Relaxed crystal structures

La3YN4 (P4/mmm), relaxed in r2SCAN:
{"group": "P4/mmm", "cell": {"a": 3.686, "c": 10.45}, "sites": [["Y", "1a", 0, 0, 0], ["La", "2h", 0.5, 0.5, 0.2398], ["La", "1b", 0, 0, 0.5], ["N", "1c", 0.5, 0.5, 0], ["N", "2g", 0, 0, 0.2336], ["N", "1d", 0.5, 0.5, 0.5]]}

ThZnBiN (P4/nmm), relaxed in r2SCAN:
{"group": "P4/nmm", "origin": 2, "cell": {"a": 4.221, "c": 9.911}, "sites": [["Th", "2c", 0.25, 0.25, 0.1107], ["Zn", "2b", 0.75, 0.25, 0.5], ["Bi", "2c", 0.25, 0.25, 0.684], ["N", "2a", 0.75, 0.25, 0]]}

ZnIn3SnN5 (Cm), relaxed in r2SCAN:
{"group": "Im", "cell": {"a": 17.414, "b": 3.474, "c": 4.889, "beta": 90.06}, "sites": [["Zn", "2a", 0, 0, 0], ["Sn", "2a", 0.5967, 0, -0.0114], ["In", "2a", 0.2001, 0, -0.0062], ["In", "2a", 0.8055, 0, -0.0028], ["In", "2a", 0.4067, 0, -0.0007], ["N", "2a", 0.5052, 0, 0.7272], ["N", "2a", 0.0983, 0, 0.7342], ["N", "2a", 0.6978, 0, 0.7574], ["N", "2a", 0.302, 0, 0.755], ["N", "2a", 0.9065, 0, 0.7553]]}

ZnIn2SnN4 (Pm), relaxed in r2SCAN:
{"group": "Pm", "cell": {"a": 11.985, "b": 3.472, "c": 5.616, "beta": 90.05}, "sites": [["Zn", "1a", 0, 0, 0], ["In", "1b", 0.0825, 0.5, 0.4981], ["Sn", "1b", 0.2379, 0.5, 0.0031], ["Zn", "1a", 0.321, 0, 0.4941], ["In", "1a", 0.4877, 0, 0.0002], ["Sn", "1b", 0.5767, 0.5, 0.504], ["In", "1b", 0.7544, 0.5, 0.0007], ["In", "1a", 0.8373, 0, 0.5042], ["N", "1a", -0.001, 0, 0.3613], ["N", "1b", 0.0776, 0.5, 0.8835], ["N", "1b", 0.2562, 0.5, 0.3704], ["N", "1a", 0.3203, 0, 0.8685], ["N", "1a", 0.4949, 0, 0.3899], ["N", "1b", 0.577, 0.5, 0.8744], ["N", "1b", 0.739, 0.5, 0.3867], ["N", "1a", 0.8367, 0, 0.8843]]}

ZnIn2SnN4 (Pm), relaxed in r2SCAN:
{"group": "Pm", "cell": {"a": 13.867, "b": 3.457, "c": 4.862, "beta": 90.06}, "sites": [["Zn", "1a", 0, 0, 0], ["Sn", "1b", 0.1222, 0.5, 0.4881], ["In", "1a", 0.2504, 0, -0.0034], ["Zn", "1b", 0.3697, 0.5, 0.5042], ["Sn", "1a", 0.491, 0, -0.0067], ["In", "1b", 0.6216, 0.5, 0.4975], ["In", "1a", 0.7545, 0, 0], ["In", "1b", 0.8826, 0.5, 0.5005], ["N", "1b", 0.0057, 0.5, 0.229], ["N", "1a", 0.1223, 0, 0.7364], ["N", "1b", 0.2494, 0.5, 0.2616], ["N", "1a", 0.3755, 0, 0.7329], ["N", "1b", 0.492, 0.5, 0.2409], ["N", "1a", 0.6177, 0, 0.763], ["N", "1b", 0.7493, 0.5, 0.2596], ["N", "1a", 0.881, 0, 0.7586]]}
